Relaxed structures: PtIn2 with Pb on 6 of 14 In sites

The cell and atoms relaxed within their starting symmetry. The learned potential PET-MAD chose the sites of any additives.

The crystal (In8Pb6Pt7), relaxed in r2SCAN:
{"group": "R-3", "cell": {"a": 12.308, "c": 11.305}, "sites": [["In", "6c", 0, 0, 0.253], ["In", "18f", 0.0474, 0.2349, 0.4147], ["Pb", "18f", 0.0442, 0.239, 0.9147], ["Pt", "3a", 0, 0, 0], ["Pt", "18f", 0.0423, 0.2309, 0.6619]]}
